Relaxed structures from a DFT study of tBuCOOH adsorbed on Ru(0001), with a full layer of H in fcc hollows

They can include metastable forms and reference structures, such as a clean host or a free molecule. Learned potentials proposed many of the starting structures, and made any amorphous part.

A slab (C5H26O2Ru64), relaxed in r2SCAN+rVV10 with the first 32 atoms held:
97
Lattice="10.788 0 0 -5.394 9.3427 0 0 0 28" pbc="T T F"
Ru 0 1.557 5
Ru 2.697 1.557 5
Ru 5.394 1.557 5
Ru 8.091 1.557 5
Ru -1.349 3.893 5
Ru 1.349 3.893 5
Ru 4.045 3.893 5
Ru 6.743 3.893 5
Ru -2.697 6.229 5
Ru 0 6.229 5
Ru 2.697 6.229 5
Ru 5.394 6.229 5
Ru -4.045 8.564 5
Ru -1.349 8.564 5
Ru 1.349 8.564 5
Ru 4.045 8.564 5
Ru 1.349 0.779 7.126
Ru 4.045 0.779 7.126
Ru 6.743 0.779 7.126
Ru 9.44 0.779 7.126
Ru 0 3.114 7.126
Ru 2.697 3.114 7.126
Ru 5.394 3.114 7.126
Ru 8.091 3.114 7.126
Ru -1.349 5.45 7.126
Ru 1.349 5.45 7.126
Ru 4.045 5.45 7.126
Ru 6.743 5.45 7.126
Ru -2.697 7.786 7.126
Ru 0 7.786 7.126
Ru 2.697 7.786 7.126
Ru 5.394 7.786 7.126
Ru 0.005 1.555 9.23
Ru 2.703 1.554 9.235
Ru 5.398 1.554 9.236
Ru 8.096 1.555 9.231
Ru -1.343 3.89 9.235
Ru 1.353 3.89 9.229
Ru 4.051 3.891 9.232
Ru 6.748 3.89 9.231
Ru -2.691 6.225 9.229
Ru 0.004 6.226 9.231
Ru 2.702 6.226 9.232
Ru 5.4 6.226 9.231
Ru -4.041 8.561 9.232
Ru -1.343 8.562 9.235
Ru 1.354 8.561 9.234
Ru 4.051 8.562 9.233
Ru 1.355 0.775 11.336
Ru 4.057 0.776 11.337
Ru 6.748 0.774 11.339
Ru 9.446 0.776 11.336
Ru 0.008 3.109 11.336
Ru 2.705 3.109 11.336
Ru 5.402 3.109 11.338
Ru 8.097 3.109 11.339
Ru -1.341 5.447 11.337
Ru 1.355 5.447 11.336
Ru 4.053 5.447 11.336
Ru 6.751 5.445 11.336
Ru -2.689 7.779 11.339
Ru 0.008 7.783 11.338
Ru 2.704 7.781 11.337
Ru 5.401 7.782 11.339
H -1.337 2.331 12.375
H 1.367 2.326 12.368
H 6.746 2.328 12.377
H 4.055 2.364 12.362
H -2.687 4.665 12.373
H 0.008 4.667 12.371
H 2.707 4.667 12.368
H 5.407 4.669 12.371
H -4.032 7.003 12.376
H -1.343 7.011 12.377
H 1.359 6.999 12.374
H 4.058 7.001 12.375
H -5.389 9.336 12.372
H -2.707 9.315 12.351
H 0.034 9.324 12.372
H 2.709 9.337 12.372
H 1.508 3.668 14.444
H -3.468 9.189 14.487
O 3.918 0.929 14.601
H 4.06 3.78 14.619
O 1.735 0.643 15.007
C 2.891 1.336 15.093
C 1.474 3.374 15.495
H 0.58 2.772 15.653
C 3.977 3.49 15.669
C 2.745 2.617 15.897
H 4.891 2.963 15.943
H 1.394 4.283 16.094
H 3.896 4.397 16.271
C 2.655 2.201 17.375
H 1.778 1.58 17.556
H 3.546 1.649 17.682
H 2.579 3.097 17.995

A slab (C5H26O2Ru64), relaxed in r2SCAN+rVV10 with the first 32 atoms held:
97
Lattice="10.788 0 0 -5.394 9.3427 0 0 0 28" pbc="T T F"
Ru 0 1.557 5
Ru 2.697 1.557 5
Ru 5.394 1.557 5
Ru 8.091 1.557 5
Ru -1.349 3.893 5
Ru 1.349 3.893 5
Ru 4.045 3.893 5
Ru 6.743 3.893 5
Ru -2.697 6.229 5
Ru 0 6.229 5
Ru 2.697 6.229 5
Ru 5.394 6.229 5
Ru -4.045 8.564 5
Ru -1.349 8.564 5
Ru 1.349 8.564 5
Ru 4.045 8.564 5
Ru 1.349 0.779 7.126
Ru 4.045 0.779 7.126
Ru 6.743 0.779 7.126
Ru 9.44 0.779 7.126
Ru 0 3.114 7.126
Ru 2.697 3.114 7.126
Ru 5.394 3.114 7.126
Ru 8.091 3.114 7.126
Ru -1.349 5.45 7.126
Ru 1.349 5.45 7.126
Ru 4.045 5.45 7.126
Ru 6.743 5.45 7.126
Ru -2.697 7.786 7.126
Ru 0 7.786 7.126
Ru 2.697 7.786 7.126
Ru 5.394 7.786 7.126
Ru 0.006 1.554 9.235
Ru 2.701 1.554 9.236
Ru 5.399 1.555 9.23
Ru 8.096 1.555 9.23
Ru -1.344 3.89 9.23
Ru 1.353 3.891 9.232
Ru 4.052 3.89 9.228
Ru 6.748 3.89 9.235
Ru -2.693 6.226 9.231
Ru 0.004 6.226 9.231
Ru 2.702 6.226 9.232
Ru 5.4 6.226 9.229
Ru -4.04 8.562 9.236
Ru -1.343 8.562 9.233
Ru 1.354 8.562 9.233
Ru 4.05 8.562 9.234
Ru 1.357 0.772 11.338
Ru 4.051 0.772 11.338
Ru 6.75 0.775 11.337
Ru 9.448 0.773 11.34
Ru 0.006 3.111 11.338
Ru 2.706 3.111 11.334
Ru 5.401 3.11 11.336
Ru 8.098 3.111 11.337
Ru -1.341 5.446 11.337
Ru 1.355 5.447 11.336
Ru 4.054 5.447 11.335
Ru 6.749 5.448 11.338
Ru -2.69 7.783 11.338
Ru 0.008 7.781 11.337
Ru 2.704 7.78 11.338
Ru 5.402 7.781 11.338
H -1.33 2.328 12.379
H 4.049 2.327 12.366
H 6.751 2.332 12.375
H 1.362 2.366 12.352
H -2.688 4.667 12.373
H 0.011 4.665 12.374
H 2.705 4.671 12.365
H 5.403 4.665 12.374
H -4.035 7.01 12.377
H -1.337 7 12.374
H 1.358 7 12.375
H 4.055 6.998 12.373
H -2.659 9.321 12.368
H 0.013 9.336 12.372
H 2.708 9.338 12.374
H 5.373 9.319 12.366
H 3.543 3.565 14.443
H -0.092 2.344 14.522
O 1.416 0.65 14.57
H 4.202 1.092 14.617
C 1.578 1.723 15.104
O 0.638 2.691 15.059
C 3.265 3.535 15.499
C 3.912 1.114 15.669
H 2.491 4.282 15.67
H 3.594 0.11 15.948
C 2.8 2.133 15.907
H 4.147 3.806 16.084
H 4.788 1.386 16.262
C 2.386 2.133 17.389
H 1.595 2.86 17.575
H 2.037 1.146 17.698
H 3.25 2.397 18.002

A slab (C5H26O2Ru64), relaxed in r2SCAN+rVV10 with the first 32 atoms held:
97
Lattice="10.788 0 0 -5.394 9.3427 0 0 0 28" pbc="T T F"
Ru 0 1.557 5
Ru 2.697 1.557 5
Ru 5.394 1.557 5
Ru 8.091 1.557 5
Ru -1.349 3.893 5
Ru 1.349 3.893 5
Ru 4.045 3.893 5
Ru 6.743 3.893 5
Ru -2.697 6.229 5
Ru 0 6.229 5
Ru 2.697 6.229 5
Ru 5.394 6.229 5
Ru -4.045 8.564 5
Ru -1.349 8.564 5
Ru 1.349 8.564 5
Ru 4.045 8.564 5
Ru 1.349 0.779 7.126
Ru 4.045 0.779 7.126
Ru 6.743 0.779 7.126
Ru 9.44 0.779 7.126
Ru 0 3.114 7.126
Ru 2.697 3.114 7.126
Ru 5.394 3.114 7.126
Ru 8.091 3.114 7.126
Ru -1.349 5.45 7.126
Ru 1.349 5.45 7.126
Ru 4.045 5.45 7.126
Ru 6.743 5.45 7.126
Ru -2.697 7.786 7.126
Ru 0 7.786 7.126
Ru 2.697 7.786 7.126
Ru 5.394 7.786 7.126
Ru 0.004 1.554 9.232
Ru 2.703 1.556 9.236
Ru 5.399 1.554 9.233
Ru 8.096 1.555 9.232
Ru -1.343 3.891 9.23
Ru 1.354 3.89 9.235
Ru 4.05 3.89 9.236
Ru 6.747 3.891 9.231
Ru -2.692 6.226 9.236
Ru 0.005 6.226 9.23
Ru 2.702 6.226 9.234
Ru 5.4 6.225 9.229
Ru -4.039 8.561 9.228
Ru -1.344 8.561 9.23
Ru 1.353 8.561 9.233
Ru 4.051 8.561 9.232
Ru 1.357 0.773 11.334
Ru 4.054 0.777 11.338
Ru 6.751 0.775 11.337
Ru 9.446 0.774 11.337
Ru 0.007 3.111 11.338
Ru 2.708 3.111 11.338
Ru 5.401 3.11 11.338
Ru 8.098 3.11 11.337
Ru -1.341 5.446 11.337
Ru 1.358 5.446 11.34
Ru 4.054 5.445 11.337
Ru 6.747 5.445 11.338
Ru -2.689 7.782 11.337
Ru 0.007 7.781 11.336
Ru 2.705 7.783 11.338
Ru 5.401 7.78 11.335
H 2.707 0.002 12.368
H -1.337 2.33 12.374
H 1.33 2.309 12.353
H 4.085 2.313 12.367
H 6.755 2.33 12.373
H -2.688 4.667 12.373
H 0.017 4.661 12.379
H 2.706 4.703 12.366
H 5.397 4.662 12.377
H -4.035 7.003 12.374
H -1.341 7.002 12.375
H 1.358 7 12.374
H 4.059 7.004 12.373
H -5.389 9.336 12.365
H 0.012 9.336 12.372
H 2.708 9.338 12.375
H 0.691 3.642 14.509
H -4.031 9.2 14.457
O 2.895 3.112 14.561
H 3.842 0.466 14.656
C 2.026 2.47 15.106
O 0.73 2.843 15.059
C 1.238 0.127 15.508
H 0.209 0.455 15.657
C 3.671 0.717 15.705
C 2.242 1.208 15.923
H 4.399 1.477 15.989
H -3.985 8.572 16.106
H -1.551 9.164 16.305
C 2.026 1.581 17.399
H 1.007 1.93 17.571
H 2.722 2.362 17.712
H 2.2 0.7 18.019

A slab (C5H26O2Ru64), relaxed in r2SCAN+rVV10 with the first 32 atoms held:
97
Lattice="10.788 0 0 -5.394 9.3427 0 0 0 28" pbc="T T F"
Ru 0 1.557 5
Ru 2.697 1.557 5
Ru 5.394 1.557 5
Ru 8.091 1.557 5
Ru -1.349 3.893 5
Ru 1.349 3.893 5
Ru 4.045 3.893 5
Ru 6.743 3.893 5
Ru -2.697 6.229 5
Ru 0 6.229 5
Ru 2.697 6.229 5
Ru 5.394 6.229 5
Ru -4.045 8.564 5
Ru -1.349 8.564 5
Ru 1.349 8.564 5
Ru 4.045 8.564 5
Ru 1.349 0.779 7.126
Ru 4.045 0.779 7.126
Ru 6.743 0.779 7.126
Ru 9.44 0.779 7.126
Ru 0 3.114 7.126
Ru 2.697 3.114 7.126
Ru 5.394 3.114 7.126
Ru 8.091 3.114 7.126
Ru -1.349 5.45 7.126
Ru 1.349 5.45 7.126
Ru 4.045 5.45 7.126
Ru 6.743 5.45 7.126
Ru -2.697 7.786 7.126
Ru 0 7.786 7.126
Ru 2.697 7.786 7.126
Ru 5.394 7.786 7.126
Ru 0.005 1.555 9.234
Ru 2.703 1.555 9.231
Ru 5.399 1.555 9.231
Ru 8.096 1.554 9.232
Ru -1.343 3.89 9.236
Ru 1.352 3.89 9.234
Ru 4.051 3.891 9.228
Ru 6.747 3.89 9.232
Ru -2.692 6.225 9.23
Ru 0.005 6.226 9.234
Ru 2.702 6.224 9.231
Ru 5.399 6.226 9.235
Ru -4.041 8.561 9.23
Ru -1.343 8.561 9.233
Ru 1.354 8.561 9.232
Ru 4.051 8.561 9.23
Ru 1.357 0.772 11.332
Ru 4.053 0.773 11.338
Ru 6.749 0.774 11.337
Ru 9.447 0.776 11.336
Ru 0.004 3.112 11.337
Ru 2.706 3.111 11.338
Ru 5.402 3.111 11.336
Ru 8.101 3.11 11.339
Ru -1.34 5.443 11.339
Ru 1.355 5.446 11.339
Ru 4.053 5.445 11.337
Ru 6.752 5.445 11.338
Ru -2.69 7.781 11.337
Ru 0.008 7.781 11.338
Ru 2.704 7.78 11.336
Ru 5.402 7.781 11.337
H 1.387 2.328 12.347
H 0.009 0.011 12.366
H 4.048 2.332 12.376
H 6.752 2.329 12.374
H 9.424 2.317 12.368
H -2.683 4.663 12.377
H 0.009 4.688 12.373
H 2.701 4.653 12.378
H 5.407 4.667 12.373
H -4.034 7.001 12.374
H -1.34 7.003 12.372
H 1.36 7.002 12.375
H 4.054 7 12.373
H -2.683 9.33 12.372
H 0.009 9.339 12.375
H 2.704 9.332 12.365
H 2.229 2.099 14.48
H 5.403 8.338 14.484
H 8.813 0.627 14.574
O 0.041 2.689 14.644
O 1.824 1.379 14.991
C 0.511 1.674 15.103
C 5.587 8.555 15.539
C 9.04 0.803 15.628
H -4.14 8.405 15.737
C -0.256 0.631 15.899
H 8.706 1.81 15.878
H 5.017 7.837 16.132
H 8.475 0.084 16.224
C 0.048 0.911 17.382
H 1.111 0.793 17.594
H -0.256 1.922 17.66
H 10.28 0.203 18

A slab (C5H26O2Ru64), relaxed in r2SCAN+rVV10 with the first 32 atoms held:
97
Lattice="10.788 0 0 -5.394 9.3427 0 0 0 28" pbc="T T F"
Ru 0 1.557 5
Ru 2.697 1.557 5
Ru 5.394 1.557 5
Ru 8.091 1.557 5
Ru -1.349 3.893 5
Ru 1.349 3.893 5
Ru 4.045 3.893 5
Ru 6.743 3.893 5
Ru -2.697 6.229 5
Ru 0 6.229 5
Ru 2.697 6.229 5
Ru 5.394 6.229 5
Ru -4.045 8.564 5
Ru -1.349 8.564 5
Ru 1.349 8.564 5
Ru 4.045 8.564 5
Ru 1.349 0.779 7.126
Ru 4.045 0.779 7.126
Ru 6.743 0.779 7.126
Ru 9.44 0.779 7.126
Ru 0 3.114 7.126
Ru 2.697 3.114 7.126
Ru 5.394 3.114 7.126
Ru 8.091 3.114 7.126
Ru -1.349 5.45 7.126
Ru 1.349 5.45 7.126
Ru 4.045 5.45 7.126
Ru 6.743 5.45 7.126
Ru -2.697 7.786 7.126
Ru 0 7.786 7.126
Ru 2.697 7.786 7.126
Ru 5.394 7.786 7.126
Ru 0.001 1.551 9.223
Ru 2.702 1.553 9.22
Ru 5.395 1.556 9.232
Ru 8.098 1.558 9.233
Ru 1.354 3.896 9.22
Ru 6.746 3.888 9.227
Ru -2.692 6.227 9.227
Ru 0.002 6.223 9.231
Ru 2.703 6.222 9.23
Ru 5.393 6.229 9.23
Ru -1.347 8.563 9.232
Ru 1.352 8.563 9.229
Ru 4.054 8.562 9.231
Ru -1.345 3.891 9.262
Ru 4.047 3.893 9.252
Ru -4.045 8.566 9.262
Ru 4.071 0.762 11.326
Ru 6.747 0.781 11.334
Ru 9.423 0.761 11.33
Ru 0.042 3.096 11.347
Ru 2.646 3.082 11.349
Ru 5.417 3.111 11.336
Ru 8.08 3.111 11.341
Ru 6.749 5.448 11.327
Ru -1.351 5.461 11.341
Ru 1.354 5.474 11.333
Ru 4.053 5.463 11.341
Ru -2.682 7.767 11.338
Ru -0.002 7.781 11.333
Ru 2.711 7.779 11.337
Ru 5.385 7.769 11.342
Ru 1.354 0.82 11.363
H 4.071 2.337 12.328
H 9.415 2.326 12.325
H 0.005 4.712 12.333
H 2.699 4.686 12.342
H -2.682 9.31 12.332
H 5.395 9.319 12.333
H 6.75 2.329 12.394
H -2.684 4.663 12.377
H 5.393 4.659 12.37
H -4.037 7.013 12.372
H -1.336 7.006 12.393
H 1.357 7.002 12.374
H 4.049 7.004 12.399
H -0.002 9.341 12.377
H 2.701 9.335 12.374
O 1.385 2.346 12.912
H 3.488 1.512 14.04
H 10.106 1.003 14.23
H -0.817 3.494 14.164
C 1.809 2.419 14.314
H 2.3 3.4 14.394
O 2.686 1.382 14.566
C -0.283 3.544 15.112
H 0.268 4.489 15.142
H 0.534 0.175 15.216
C -0.131 1.039 15.172
C 0.646 2.347 15.311
H -1.027 3.564 15.911
H 9.931 0.959 15.983
C 1.272 2.436 16.71
H 1.888 3.333 16.81
H 1.893 1.568 16.922
H 0.478 2.49 17.456

A slab (C5H26O2Ru64), relaxed in rev-vdW-DF2 with the first 32 atoms held:
97
Lattice="10.8452 0 0 -5.4226 9.3922 0 0 0 28.1484" pbc="T T F"
Ru 0 1.565 5.027
Ru 2.711 1.565 5.027
Ru 5.423 1.565 5.027
Ru 8.134 1.565 5.027
Ru -1.356 3.914 5.027
Ru 1.356 3.914 5.027
Ru 4.066 3.914 5.027
Ru 6.779 3.914 5.027
Ru -2.711 6.262 5.027
Ru 0 6.262 5.027
Ru 2.711 6.262 5.027
Ru 5.423 6.262 5.027
Ru -4.066 8.609 5.027
Ru -1.356 8.609 5.027
Ru 1.356 8.609 5.027
Ru 4.066 8.609 5.027
Ru 1.356 0.783 7.164
Ru 4.066 0.783 7.164
Ru 6.779 0.783 7.164
Ru 9.49 0.783 7.164
Ru 0 3.131 7.164
Ru 2.711 3.131 7.164
Ru 5.423 3.131 7.164
Ru 8.134 3.131 7.164
Ru -1.356 5.479 7.164
Ru 1.356 5.479 7.164
Ru 4.066 5.479 7.164
Ru 6.779 5.479 7.164
Ru -2.711 7.827 7.164
Ru 0 7.827 7.164
Ru 2.711 7.827 7.164
Ru 5.423 7.827 7.164
Ru 0.005 1.563 9.279
Ru 2.717 1.562 9.281
Ru 5.427 1.562 9.283
Ru 8.139 1.563 9.28
Ru -1.351 3.911 9.282
Ru 1.36 3.911 9.278
Ru 4.072 3.911 9.28
Ru 6.784 3.91 9.28
Ru -2.706 6.258 9.278
Ru 0.004 6.259 9.28
Ru 2.716 6.259 9.28
Ru 5.428 6.259 9.28
Ru -4.062 8.606 9.28
Ru -1.35 8.607 9.282
Ru 1.361 8.607 9.282
Ru 4.072 8.607 9.282
Ru 1.362 0.779 11.394
Ru 4.077 0.78 11.394
Ru 6.783 0.779 11.398
Ru 9.496 0.78 11.396
Ru 0.006 3.126 11.394
Ru 2.72 3.126 11.394
Ru 5.429 3.126 11.396
Ru 8.14 3.126 11.398
Ru -1.349 5.476 11.396
Ru 1.362 5.476 11.395
Ru 4.074 5.475 11.395
Ru 6.785 5.474 11.396
Ru -2.705 7.822 11.397
Ru 0.007 7.825 11.397
Ru 2.717 7.823 11.396
Ru 5.429 7.823 11.397
H -1.345 2.343 12.443
H 1.372 2.339 12.435
H 6.783 2.342 12.444
H 4.076 2.363 12.435
H -2.702 4.69 12.441
H 0.008 4.693 12.439
H 2.719 4.691 12.437
H 5.432 4.692 12.441
H -4.055 7.041 12.443
H -1.351 7.045 12.443
H 1.365 7.037 12.442
H 4.078 7.038 12.442
H -5.418 9.387 12.44
H -2.715 9.372 12.427
H 0.023 9.38 12.442
H 2.721 9.387 12.44
H 1.227 3.55 14.544
H 3.786 3.854 14.714
H -3.521 9.161 14.694
O 3.839 0.97 14.814
O 1.651 0.578 15.187
C 2.776 1.339 15.277
C 1.223 3.303 15.616
H 0.36 2.653 15.816
C 3.721 3.587 15.779
C 2.544 2.641 16.04
H 4.675 3.126 16.068
H 1.091 4.241 16.177
H 3.585 4.513 16.358
C 2.484 2.272 17.538
H 1.645 1.595 17.748
H 3.417 1.79 17.864
H 2.347 3.189 18.131

A slab (C5H26O2Ru64), relaxed in vdW-DF2 with the first 32 atoms held:
97
Lattice="11.1785 0 0 -5.5893 9.6809 0 0 0 29.0136" pbc="T T F"
Ru 0 1.613 5.181
Ru 2.795 1.613 5.181
Ru 5.589 1.613 5.181
Ru 8.384 1.613 5.181
Ru -1.398 4.034 5.181
Ru 1.398 4.034 5.181
Ru 4.191 4.034 5.181
Ru 6.987 4.034 5.181
Ru -2.795 6.455 5.181
Ru 0 6.455 5.181
Ru 2.795 6.455 5.181
Ru 5.589 6.455 5.181
Ru -4.191 8.874 5.181
Ru -1.398 8.874 5.181
Ru 1.398 8.874 5.181
Ru 4.191 8.874 5.181
Ru 1.398 0.807 7.384
Ru 4.191 0.807 7.384
Ru 6.987 0.807 7.384
Ru 9.782 0.807 7.384
Ru 0 3.227 7.384
Ru 2.795 3.227 7.384
Ru 5.589 3.227 7.384
Ru 8.384 3.227 7.384
Ru -1.398 5.647 7.384
Ru 1.398 5.647 7.384
Ru 4.191 5.647 7.384
Ru 6.987 5.647 7.384
Ru -2.795 8.068 7.384
Ru 0 8.068 7.384
Ru 2.795 8.068 7.384
Ru 5.589 8.068 7.384
Ru 0.005 1.611 9.565
Ru 2.8 1.61 9.566
Ru 5.595 1.61 9.568
Ru 8.389 1.611 9.565
Ru -1.392 4.03 9.568
Ru 1.402 4.031 9.563
Ru 4.198 4.031 9.565
Ru 6.993 4.03 9.565
Ru -2.789 6.45 9.564
Ru 0.005 6.45 9.565
Ru 2.8 6.451 9.566
Ru 5.595 6.451 9.565
Ru -4.187 8.87 9.566
Ru -1.392 8.871 9.567
Ru 1.403 8.871 9.568
Ru 4.197 8.871 9.567
Ru 1.403 0.803 11.746
Ru 4.201 0.803 11.743
Ru 6.991 0.803 11.748
Ru 9.787 0.804 11.747
Ru 0.006 3.222 11.745
Ru 2.801 3.222 11.743
Ru 5.596 3.223 11.747
Ru 8.388 3.222 11.748
Ru -1.39 5.644 11.748
Ru 1.402 5.644 11.745
Ru 4.199 5.644 11.746
Ru 6.993 5.642 11.746
Ru -2.788 8.062 11.749
Ru 0.007 8.065 11.748
Ru 2.801 8.063 11.747
Ru 5.595 8.063 11.748
H -1.39 2.418 12.77
H 1.408 2.413 12.766
H 4.196 2.436 12.758
H 6.987 2.415 12.773
H -2.789 4.836 12.769
H 0.007 4.836 12.77
H 2.802 4.838 12.764
H 5.595 4.837 12.77
H -4.183 7.258 12.771
H -1.395 7.263 12.773
H 1.404 7.255 12.77
H 4.199 7.256 12.771
H -5.584 9.677 12.77
H -2.806 9.661 12.758
H 0.023 9.669 12.764
H 2.802 9.677 12.769
H 1.977 3.713 14.973
O 4.269 0.892 15.232
H 4.568 3.744 15.21
H -3.373 9.526 15.205
O 2.059 0.671 15.703
C 3.262 1.349 15.741
C 1.917 3.486 16.039
H 0.991 2.942 16.222
C 4.447 3.5 16.268
C 3.159 2.679 16.508
H 5.334 2.951 16.587
H 1.878 4.434 16.583
H 4.392 4.435 16.83
C 3.02 2.335 18.021
H 2.11 1.766 18.214
H 3.876 1.754 18.371
H 2.978 3.262 18.599
